Relaxed structures: amorphous C64H36 at 2.417 g/cm³

A learned potential made each cell by melting and quenching, and DFT then relaxed it at 0 K.

A cell of the glass, at a fixed density (C85H48), relaxed in r2SCAN+rVV10:
133
Lattice="9.0232 0 0 0 9.0232 0 0 0 9.0232" pbc="T T T"
C 3.527 0.341 0.056
C 2.101 0.712 0.09
C 1.929 2.14 0.099
C 1.672 7.377 0.066
C 8.708 8.695 0.059
C 0.743 2.768 0.228
H 4.605 4.253 0.194
C 3.574 4.158 0.494
H 4.879 1.883 0.639
C 8.506 2.149 0.645
H 8.503 7.79 0.604
C 3.067 5.605 0.696
C 5.898 9.002 0.749
C 6.208 6.627 0.806
C 4.619 0.874 0.966
C 8.398 0.7 1.122
C 6.738 4.162 1.082
H 3.912 6.102 1.179
H 1.207 4.908 1.344
H 6.169 3.32 1.422
H 0.063 6.676 1.359
C 1.115 6.961 1.39
C 5.725 7.709 1.39
H 8.228 2.722 1.532
H 3.636 3.737 1.486
H 8.542 5.245 1.569
C 6.299 5.433 1.623
C 6.965 0.662 1.654
H 6.659 1.702 1.659
C 1.873 5.706 1.659
H 3.187 8.165 1.716
H 1.194 1.131 1.97
C 7.651 4.862 2.015
C 0.407 0.455 2.251
C 4.454 1.026 2.519
C 1.198 8.098 2.471
H 2.393 3.459 2.646
H 4.49 4.832 2.654
C 5.334 7.702 2.711
C 2.698 8.285 2.67
C 5.452 5.282 2.873
H 1.972 2.002 3.005
C 4.778 2.425 2.959
H 3.931 3.089 2.95
H 0.787 3.856 3.041
C 6.744 0.298 3.103
C 2.134 5.454 3.097
H 3.009 7.416 3.227
H 8.697 2.114 3.339
C 1.814 4.042 3.344
H 3.178 5.628 3.324
C 5.313 9.019 3.291
C 3.271 0.463 3.392
C 5.905 2.925 3.446
C 5.246 6.602 3.448
H 6.761 2.286 3.509
C 7.626 4.623 3.454
C 8.907 1.058 3.572
H 8.253 3.806 3.774
C 6.2 4.337 3.839
H 8.686 7.443 3.76
C 0.758 7.556 3.802
C 2.302 1.473 3.886
H 7.934 5.543 3.953
C 7.643 0.427 4.067
C 1.328 6.204 4.165
H 0.477 5.567 4.382
C 4.317 0.059 4.472
C 0.994 0.98 4.56
C 2.898 2.458 4.77
C 2.073 3.674 4.8
C 4.867 6.7 4.774
C 1.053 8.565 4.889
H 8.929 3.65 5.141
H 7.252 2.544 5.233
C 4.797 1.151 5.323
C 4.137 7.819 5.33
C 6.155 4.694 5.366
C 2.215 6.062 5.355
H 6.756 8.099 5.377
C 7.189 0.077 5.482
C 4.005 2.253 5.552
C 0.816 3.278 5.585
C 2.637 4.804 5.582
H 7.155 5.079 5.602
C 5.188 5.764 5.646
C 0.841 1.804 5.825
H 0.023 7.111 5.942
C 6.102 1.011 6.039
C 2.802 7.226 6.073
C 0.331 8.127 6.093
C 1.815 8.3 6.138
C 6.768 2.379 6.196
H 4.71 8.016 6.216
H 1.806 1.694 6.325
C 4.471 3.374 6.274
C 3.752 4.505 6.403
C 5.903 3.595 6.46
C 8.28 0.006 6.583
H 2.201 0.151 6.635
H 0.917 3.766 6.551
H 8.689 5.456 6.55
H 7.145 6.958 6.569
C 8.881 1.335 6.856
H 8.375 3.308 6.978
C 4.429 5.711 6.955
H 4.626 0.031 7.168
C 7.886 2.369 7.172
C 3.353 6.669 7.349
C 5.575 0.48 7.366
C 8.623 5.873 7.57
C 7.553 6.93 7.582
H 0.455 1.193 7.734
H 2.631 3.45 7.708
C 6.2 4.391 7.729
H 0.575 6.325 7.732
C 5.571 5.576 7.822
H 5.329 1.389 7.902
C 7.786 8.419 7.896
H 3.746 0.748 8.113
H 3.871 2.484 8.285
C 6.296 8.579 8.314
H 1.519 4.612 8.42
C 6.285 6.802 8.379
C 8.513 4.719 8.465
C 7.475 2.521 8.606
C 3.015 3.044 8.632
C 2.698 6.564 8.579
C 7.229 4.01 8.717
H 6.539 2.036 8.831
C 0.638 4.106 8.764
C 1.201 8.71 8.881
H 3.677 8.305 8.963

A cell of the glass, at a fixed density (C86H48), relaxed in r2SCAN+rVV10:
134
Lattice="9.0568 0 0 0 9.0568 0 0 0 9.0568" pbc="T T T"
C 8.43 4.557 0.004
C 2.14 4.654 0.009
C 2.886 3.352 0.069
C 0.453 7.128 0.447
H 5.114 1.114 0.487
C 1.144 1.59 0.467
H 0.254 2.206 0.551
H 5.646 3.381 0.647
C 5.604 4.454 0.562
C 3.183 5.603 0.692
H 3.247 0.344 0.763
C 0.764 4.715 0.768
H 7.691 8.209 0.824
C 7.13 0.058 0.947
C 0.665 8.361 0.928
C 7.19 4.782 1.047
H 7.233 5.841 1.194
H 7.793 0.834 1.327
C 4.252 4.711 1.411
C 0.842 6.086 1.369
C 5.175 7.691 1.379
C 5.318 1.263 1.532
H 6.148 1.958 1.543
C 3.417 3.261 1.529
C 3.087 0.767 1.745
C 2.311 6.227 1.678
H 5.724 6.814 1.695
C 1.666 1.196 1.916
C 0.877 3.878 1.936
H 4.233 7.612 1.905
C 5.947 8.928 1.863
C 4.062 1.846 2.101
H 7.022 3 2.128
H 7.183 6.575 2.348
C 0.983 8.955 2.282
C 7.498 3.954 2.379
H 3.302 9.005 2.419
C 2.198 3.454 2.478
C 8.892 3.512 2.67
C 0.221 6.404 2.676
C 4.505 5.099 2.801
C 8.053 6.973 2.812
H 1.73 8.367 2.811
C 2.536 6.363 2.988
C 1.702 2.197 3.12
C 8.877 0.14 3.171
C 7.898 8.279 3.24
H 6.422 1.807 3.288
H 2.494 4.137 3.275
C 6.522 8.729 3.358
C 5.358 4.159 3.457
C 3.715 5.849 3.633
C 1.255 6.489 3.63
C 4.065 1.89 3.657
C 6.754 4.301 3.694
C 0.347 2.595 3.77
H 5.81 6.767 3.944
H 3.863 8.171 3.942
C 6.37 1.013 4.02
H 2.533 0.552 4.104
C 2.663 1.64 4.132
C 4.738 3.132 4.126
C 8.813 1.248 4.176
C 5.916 7.767 4.353
C 4.956 0.896 4.579
H 1.163 4.3 4.723
H 8.168 5.991 4.667
C 4.597 8.431 4.71
H 0.49 0.928 4.948
C 7.513 1.243 4.913
C 1.092 6.322 4.945
C 7.108 4.12 5.022
C 0.587 3.432 5.061
C 3.654 5.757 5.16
H 2.087 8.431 5.274
H 8.729 8.357 5.307
C 5.161 2.972 5.404
H 3.663 4.69 5.377
C 8.796 6.28 5.515
C 2.524 1.966 5.569
C 2.31 6.332 5.74
C 6.704 7.711 5.704
C 8.392 3.946 5.792
C 4.887 1.617 5.932
C 6.066 3.816 5.944
C 8.241 7.618 5.92
C 2.548 7.815 6.044
C 1.428 2.709 6.065
C 4.039 7.924 6.071
H 6.445 8.642 6.14
C 7.381 1.279 6.234
C 4.576 6.472 6.272
C 3.496 1.631 6.445
H 8.163 3.188 6.515
C 8.63 5.211 6.534
H 6.587 5.791 6.529
C 6.037 6.708 6.576
H 2.109 5.82 6.676
C 6.031 1.359 6.904
H 4.397 8.568 6.857
H 2.05 8.072 6.969
C 8.404 1.221 7.248
H 3.537 4.891 7.273
C 8.759 7.872 7.31
C 1.286 2.86 7.388
C 6.045 3.813 7.381
H 5.85 0.443 7.47
C 4.274 5.633 7.563
H 0.58 3.575 7.716
C 8.982 0.133 7.763
H 2.854 0.303 7.813
C 3.163 1.354 7.843
H 8.461 2.067 7.903
C 8.623 5.487 7.86
C 6.117 2.441 7.951
H 1.961 4.963 8.046
C 5.401 4.726 8.138
C 6.117 7.201 8.074
H 6.754 8.065 8.051
C 9.037 6.851 8.185
H 2.871 7.057 8.296
H 4.043 1.343 8.455
C 2.107 2.247 8.482
H 3.753 3.492 8.484
H 1.767 8.947 8.526
H 6.933 2.237 8.635
H 5.234 2.368 8.553
H 6.708 6.478 8.622
H 4.494 8.501 8.612
H 8.317 3.535 8.722
C 3.747 6.515 8.656
C 0.811 0.275 8.931
C 4.877 7.537 8.939
H 6.795 0.383 9.036

A cell of the glass, at a fixed density (C85H48), relaxed in r2SCAN+rVV10:
133
Lattice="9.0232 0 0 0 9.0232 0 0 0 9.0232" pbc="T T T"
H 2.241 2.286 0.022
C 5.547 4.66 0.028
C 7.4 6.299 0.028
H 2.458 0.582 0.155
C 8.179 0.877 0.257
H 0.345 8.292 0.294
C 8.296 8.42 0.287
C 4.91 8.539 0.309
C 1.963 6.866 0.416
H 4.523 7.556 0.389
C 4.196 1.76 0.622
H 6.132 2.446 0.62
C 2.57 4.213 0.564
C 0.298 2.939 0.653
H 2.299 7.832 0.809
C 8.891 1.648 1.141
C 4.763 5.112 1.057
H 5.654 6.972 1.226
C 4.548 0.486 1.321
H 3.991 2.547 1.335
C 1.362 3.698 1.329
H 1.747 6.231 1.255
H 7.427 3.811 1.445
C 7.739 6.35 1.411
C 3.467 4.673 1.455
H 0.864 4.637 1.631
H 8.742 5.917 1.574
C 7.829 7.824 1.617
H 6.849 8.236 1.847
H 3.699 0.14 1.89
C 5.403 6.136 1.864
H 5.394 0.595 1.995
H 5.833 3.749 2.107
C 6.829 4.137 2.286
C 6.77 5.655 2.345
H 0.671 7.489 2.417
C 0.213 1.263 2.498
H 2.696 2.407 2.565
C 1.82 3.041 2.686
H 2.473 6.058 2.688
H 4.742 2.1 2.756
C 2.977 5.093 2.81
C 8.735 7.883 2.779
H 3.846 7.306 2.878
H 7.122 1.387 2.989
C 4.666 6.627 3.096
H 2.93 0.168 3.197
C 8.99 0.182 3.287
C 0.685 2.353 3.352
H 4.916 4.585 3.393
C 7.3 3.468 3.516
C 8.79 3.544 3.556
C 2.023 4.226 3.589
H 6.671 8.988 3.58
C 5.172 1.962 3.733
C 6.707 2.073 3.711
C 4.161 5.312 3.669
C 6.902 6.324 3.731
C 0.559 4.687 3.763
C 5.758 7.253 3.781
C 8.238 6.936 3.883
C 0.338 6.007 4.145
H 1.705 7.592 4.117
C 3.292 0.171 4.222
C 5.877 8.591 4.221
H 4.777 2.773 4.338
C 4.764 0.609 4.393
H 3.218 8.178 4.57
C 0.05 0.451 4.735
C 1.045 1.646 4.693
C 6.761 4.08 4.749
H 8.155 7.6 4.721
C 1.343 6.857 4.835
C 2.643 4.155 4.936
C 6.579 5.406 4.874
C 2.414 1.089 5.033
H 3.012 1.98 4.989
C 3.767 4.888 5.027
H 2.214 6.293 5.137
C 7.098 1.884 5.154
H 6.458 8.588 5.168
H 4.023 7.13 5.403
H 4.819 0.821 5.467
C 7.957 0.925 5.585
C 6.653 3.101 5.763
H 9.006 3.149 5.832
C 0.897 2.573 5.893
H 4.07 2.698 5.914
H 8.648 5.016 5.879
C 0.777 7.66 6.016
C 2.064 3.504 6.149
H 7.771 7.186 6.1
C 5.992 5.703 6.19
C 4.445 5.232 6.287
C 4.168 6.833 6.439
C 2.144 0.726 6.541
H 1.708 5.532 6.622
C 3.366 2.882 6.717
C 5.632 7.043 6.729
C 8.563 6.951 6.796
C 8.483 0.895 6.942
H 5.831 1.304 6.946
C 0.862 1.514 6.94
C 8.408 5.398 6.865
C 1.866 8.251 6.896
H 4.137 0.943 7.189
C 6.629 3.578 7.169
C 1.676 4.611 7.19
C 6.943 5.04 7.162
H 8.622 8.887 7.184
C 3.091 7.375 7.333
C 3.211 1.472 7.358
C 4.013 4.088 7.395
C 6.34 7.79 7.582
H 1.019 1.879 7.938
C 0.309 4.745 7.876
H 3.602 8.157 7.886
H 1.387 8.402 7.86
C 6.093 1.181 7.997
C 7.691 2.912 7.953
C 7.595 1.469 8.068
C 5.275 3.572 8.105
C 7.765 7.444 8.149
C 2.805 4.76 8.182
C 5.728 8.838 8.342
C 2.937 6.325 8.442
C 8.778 3.515 8.506
C 6.643 5.347 8.553
H 0.476 5.45 8.683
C 2.948 1.499 8.837
C 5.391 2.235 8.859
H 3.915 6.349 8.89
H 1.025 7.018 8.936

A cell of the glass, at a fixed density (C85H48), relaxed in r2SCAN+rVV10:
133
Lattice="9.0232 0 0 0 9.0232 0 0 0 9.0232" pbc="T T T"
C 8.877 2.248 0.004
C 1.287 2.788 0.1
C 3.715 6.794 0.089
C 7.82 4.902 0.302
H 1.23 3.826 0.406
C 3.641 5.338 0.362
H 5.782 6.785 0.425
H 6.454 2.762 0.549
H 1.485 5.903 0.484
C 1.48 6.975 0.452
H 6.808 8.201 0.544
C 7.859 6.337 0.625
H 6.906 1.116 0.718
C 0.062 7.315 0.656
C 8.823 8.807 0.738
H 5.73 4.85 0.848
H 1.775 2.242 0.896
C 6.657 7.191 0.889
H 2.782 5.147 1.009
C 4.366 3.205 1.111
C 6.915 2.083 1.235
H 3.287 3.169 1.238
C 4.728 4.696 1.25
C 4.114 8.991 1.213
H 5.187 0.077 1.316
C 8.333 2.554 1.397
C 3.662 7.535 1.423
C 8.236 4.126 1.539
H 1.24 4.863 1.747
C 2.166 7.544 1.671
C 8.707 6.433 1.834
H 1.837 8.566 1.79
H 3.691 0.608 1.983
C 8.733 0.22 2.067
C 0.257 5.077 2.14
H 2.067 1.385 2.214
H 7.331 4.271 2.159
C 4.88 2.479 2.329
C 6.136 2.037 2.441
C 6.598 7.085 2.365
C 8.941 1.603 2.526
H 6.457 6.014 2.452
H 1.863 7.031 2.583
C 4.575 5.32 2.701
C 4.305 6.867 2.674
H 2.425 5.36 2.949
C 7.975 7.126 2.945
C 1.377 1.618 3.017
H 5.319 8.695 2.993
C 5.488 7.644 3.137
C 8.678 8.377 3.11
H 0.362 4.994 3.205
C 3.918 2.382 3.339
C 3.271 4.807 3.35
H 3.241 8.646 3.318
C 2.946 3.371 3.355
H 3.563 6.975 3.449
C 1.681 2.928 3.593
H 7.835 3.762 3.599
C 6.694 1.51 3.689
H 6.537 0.444 3.791
C 8.166 1.739 3.862
C 5.613 5.059 4.065
C 2.974 0.096 4.241
C 1.577 0.632 4.153
H 5.584 3.964 4.164
C 7.929 6.345 4.166
H 5.678 7.492 4.192
C 8.338 3.124 4.316
H 4.859 0.898 4.395
C 3.883 1.341 4.4
C 0.763 3.517 4.441
C 0.38 8.73 4.354
C 7.021 5.439 4.546
H 6.234 1.994 4.557
C 3.413 5.197 4.77
C 8.582 0.802 4.982
H 1.527 1.249 5.046
C 0.019 6.439 5.03
C 4.645 5.592 5.099
C 0.815 7.52 5.087
C 1.158 4.356 5.43
C 3.168 8.102 5.364
H 6.011 0.158 5.502
C 7.724 3.328 5.602
C 3.59 1.84 5.81
C 2.612 4.518 5.815
C 7.599 4.736 5.804
C 2.059 7.412 5.792
H 4.562 3.664 5.974
C 0.132 5.305 5.968
C 4.442 7.848 5.966
H 2.651 1.397 6.105
C 5.028 6.535 6.135
C 3.582 3.28 6.237
H 7.598 7.698 6.244
C 8.549 1.169 6.307
C 5.305 9 6.324
H 5.522 1.993 6.573
C 8.019 2.483 6.644
C 4.679 1.297 6.714
H 5.878 4.279 6.857
C 6.182 6.326 6.896
C 6.734 4.942 7.018
C 2.799 5.346 7.03
H 1.44 3.143 7.106
C 2.031 6.573 7.058
H 2.544 0.047 7.201
C 0.631 5.91 7.242
C 7.021 7.497 7.154
H 0.273 8.385 7.158
C 8.986 0.367 7.378
C 6.178 8.655 7.475
H 2.077 1.643 7.617
H 8.957 6.64 7.58
H 6.735 0.511 7.779
C 3.427 3.317 7.776
C 2.046 2.677 7.884
H 7.71 7.336 7.949
C 8.045 2.982 7.953
H 0.734 5.155 8.003
C 3.345 4.74 8.072
C 4.429 1.368 8.198
C 7.512 4.295 8.158
C 2.654 8.767 8.225
H 5.489 3.21 8.263
H 5.549 8.407 8.301
C 2.442 7.3 8.373
H 4.556 7.005 8.469
C 8.887 0.74 8.712
C 4.587 2.749 8.663
H 1.842 0.234 8.763
C 3.793 0.399 8.867

A cell of the glass, at a fixed density (C86H48), relaxed in r2SCAN+rVV10:
134
Lattice="9.0568 0 0 0 9.0568 0 0 0 9.0568" pbc="T T T"
C 7.065 1.984 0.037
C 2.838 7.535 0.001
C 0.371 2.824 0.107
C 5.068 4.74 0.326
C 1.231 5.586 0.261
H 4.534 2.204 0.362
C 1.456 7.097 0.369
H 0.635 1.836 0.457
C 7.468 8.522 0.577
C 3.488 2.092 0.671
H 4.245 4.154 0.672
C 8.11 6.162 0.702
H 2.702 4.319 0.84
C 0.041 5.142 0.767
C 3.923 6.952 0.945
H 8.742 0.996 1.014
C 6.77 6.147 1.048
C 6.224 7.716 0.961
C 3.281 0.675 1.051
H 7.181 2.154 1.082
C 0.062 3.696 1.269
H 2.308 0.616 1.518
H 3.3 2.781 1.493
H 6.746 4.144 1.503
C 6.021 4.944 1.486
C 8.363 0.178 1.588
H 5.15 0.941 1.719
C 4.919 7.921 1.677
C 1.129 7.369 1.864
C 4.353 0.256 1.954
H 5.618 2.683 1.979
H 6.491 0.652 2.105
H 0.388 6.643 2.152
C 0.492 8.649 2.277
H 1.189 0.411 2.422
H 1.323 2.337 2.42
C 3.538 6.424 2.404
C 8.373 3.245 2.536
C 0.812 3.286 2.537
C 7.427 0.703 2.628
H 1.488 5.222 2.613
H 2.727 8.211 2.693
C 2.322 7.219 2.783
C 3.861 5.024 2.865
C 5.343 4.99 2.914
H 7.078 7.824 2.888
C 5.855 2.577 3.033
H 8.095 4.192 2.971
H 6.763 6.41 3.04
C 7.389 2.128 3.126
C 4.784 7.25 3.059
C 1.573 4.357 3.26
H 0.233 8.429 3.293
C 3.049 4.077 3.392
C 4.019 0.508 3.473
C 5.82 6.281 3.547
H 8.43 6.282 3.62
C 7.206 8.633 3.577
C 5.882 3.898 3.701
C 4.651 1.891 3.758
H 6.915 4.19 3.819
C 3.414 2.803 4.141
C 4.685 8.366 4.091
H 7.653 2.154 4.186
C 2.65 0.563 4.26
C 2.057 7.126 4.289
H 0.136 0.815 4.484
C 6.039 8.791 4.499
C 2.386 1.873 4.693
C 1.115 4.76 4.655
H 2.966 6.62 4.668
C 8.577 6.625 4.655
C 8.057 8.061 4.751
H 6.049 0.745 4.855
C 2.058 8.498 4.87
C 0.967 6.246 4.953
C 6.209 6.434 5.037
H 4.198 8.04 5.009
C 4.586 2.52 5.105
C 5.41 3.75 5.117
H 2.007 4.521 5.21
C 8.922 0.113 5.268
C 9.052 3.965 5.253
C 7.789 4.385 5.333
H 4.759 4.566 5.429
C 7.526 5.806 5.447
C 6.636 7.857 5.468
H 5.393 6.158 5.704
H 8.268 0.63 5.94
C 1.626 2.09 5.995
C 6.651 3.702 6.007
H 4.163 0.663 6.129
C 1.183 8.767 6.075
C 0.364 2.901 6.154
C 4.625 1.633 6.314
C 6.989 2.346 6.441
C 1.307 6.338 6.446
H 2.4 6.279 6.545
H 2.218 4.125 6.566
C 6.053 1.435 6.696
H 8.745 7.506 6.66
C 1.682 0.872 6.797
C 1.615 3.307 6.899
C 6.562 8.056 6.921
C 8.352 2.27 7.01
H 0.903 5.488 6.982
C 0.719 7.6 6.958
H 4.053 2.046 7.142
C 7.388 5.744 7.055
H 8.671 1.252 7.234
C 6.423 4.605 7.199
H 8.343 5.383 7.432
C 6.453 0.261 7.481
H 4.964 3.328 7.772
C 7.024 6.995 7.804
C 2.357 0.928 8.003
H 4.258 6.128 8.012
C 5.529 4.188 8.093
H 2.976 7.086 8.082
H 2.966 4.938 8.274
H 4.168 8.966 8.341
C 8.169 2.795 8.391
C 1.652 3.263 8.394
H 7.817 3.817 8.378
C 0.507 7.803 8.462
C 2.576 2.161 8.609
C 6.936 0.542 8.745
H 0.586 8.874 8.65
H 6.139 2.478 8.821
C 3.164 8.987 8.811
C 6.032 6.796 8.907
C 8.195 7.374 8.882
C 2.211 4.569 8.956
C 4.712 6.139 8.994

A cell of the glass, at a fixed density (C85H48), relaxed in r2SCAN+rVV10:
133
Lattice="9.0232 0 0 0 9.0232 0 0 0 9.0232" pbc="T T T"
C 7.405 5.903 0.147
H 0.889 3.712 0.206
H 0.91 5.413 0.317
C 7.286 2.142 0.425
H 1.757 6.769 0.448
C 8 4.581 0.677
C 0.472 4.538 0.773
H 8.777 6.878 0.817
C 3.707 8.802 0.768
C 2.48 1.88 0.905
H 8.135 1.754 0.97
H 5.07 3.437 1.045
H 7.03 6.437 1.006
C 4.812 6.519 1.008
H 6.101 0.458 1.121
H 6.442 2.147 1.103
C 0.603 8.771 1.107
H 2.726 4.281 1.152
H 6.924 7.946 1.275
C 3.544 0.96 1.387
C 0.214 7.501 1.526
C 4.707 7.896 1.454
C 6.117 8.547 1.662
C 1.382 1.962 1.784
H 6.231 4.536 1.755
H 4.608 4.581 1.753
H 2.615 6.539 1.901
C 7.258 4.362 1.996
C 1.094 0.598 2.069
C 4.544 5.59 2.091
C 0.917 4.383 2.197
C 2.437 4.447 2.191
H 7.284 3.339 2.326
H 4.286 7.793 2.444
H 8.597 2.697 2.465
C 3.084 5.783 2.525
H 8.198 0.679 2.583
C 4.351 1.329 2.564
C 0.608 2.937 2.584
C 0.582 6.907 2.74
C 4.305 2.645 2.95
C 7.719 5.381 2.933
C 3.031 3.361 2.994
C 0.215 5.447 3.081
C 6.374 8.816 3.131
H 7.051 1.809 3.196
C 1.413 0.121 3.418
C 7.487 0.838 3.384
C 5.368 5.704 3.4
C 6.753 6.232 3.358
H 2.502 0.288 3.473
C 5.044 0.369 3.575
C 1.223 7.685 3.636
H 5.486 4.66 3.714
H 8.035 7.737 3.719
C 6.979 7.589 3.825
H 4.352 8.582 3.814
C 3.177 6.279 3.917
C 0.985 2.623 4.034
H 6.172 2.988 3.979
C 2.418 2.905 4.111
C 5.118 3.002 4.071
H 7.534 2.989 4.223
C 0.803 1.062 4.446
C 4.439 6.27 4.402
H 5.193 0.885 4.513
C 0.392 5.011 4.514
C 2.141 7.059 4.527
C 8.341 0.79 4.695
H 3.191 0.492 4.859
H 6.771 7.667 4.87
C 0.312 3.584 4.977
H 8.3 8.802 5.085
C 7.919 3.127 5.215
H 8.705 6.879 5.185
C 4.551 2.821 5.255
C 3.119 2.53 5.358
C 8.84 5.864 5.535
C 2.944 1.077 5.741
C 2.308 7.532 5.753
C 1.435 0.846 5.859
C 8.122 1.754 5.869
C 4.661 6.453 5.859
C 7.117 4.112 5.982
H 2.699 4.467 6.032
C 7.578 5.362 6.127
H 6.177 8.098 6.114
H 4.75 5.41 6.22
C 0.932 3.293 6.332
H 0.551 5.946 6.337
H 0.368 8.056 6.298
C 2.409 3.485 6.4
C 1.37 8.438 6.445
H 7.289 1.472 6.501
C 5.25 2.6 6.461
C 3.404 7.059 6.548
C 0.531 1.825 6.645
C 5.849 7.176 6.585
C 3.973 0.542 6.738
C 6.118 3.567 6.845
C 4.988 1.351 7.085
H 0.482 3.948 7.082
C 6.938 6.249 7.083
H 1.987 5.479 7.208
H 7.888 8.777 7.181
C 3.915 8.21 7.408
C 2.745 6.139 7.609
H 5.72 0.965 7.778
C 2.778 3.249 7.806
H 9.009 6.456 7.8
C 5.189 7.576 7.853
H 2.901 1.227 8.043
H 8.145 3.401 7.966
C 1.59 8.362 7.968
C 0.76 1.558 8.14
C 8.028 6.835 8.068
C 3.825 5.408 8.238
C 8.148 8.398 8.169
C 6.164 3.967 8.258
C 6.275 5.483 8.28
C 3.762 4.055 8.415
C 2.27 2.011 8.45
C 2.153 7.104 8.539
H 5.816 8.214 8.456
C 0.479 0.05 8.646
C 5.005 6.229 8.61
C 2.989 8.327 8.578
H 7.084 1.442 8.65
H 0.174 2.229 8.722
H 4.878 2.329 8.825
C 7.481 3.484 8.815
H 7.39 8.77 8.83
C 4.951 3.393 8.999
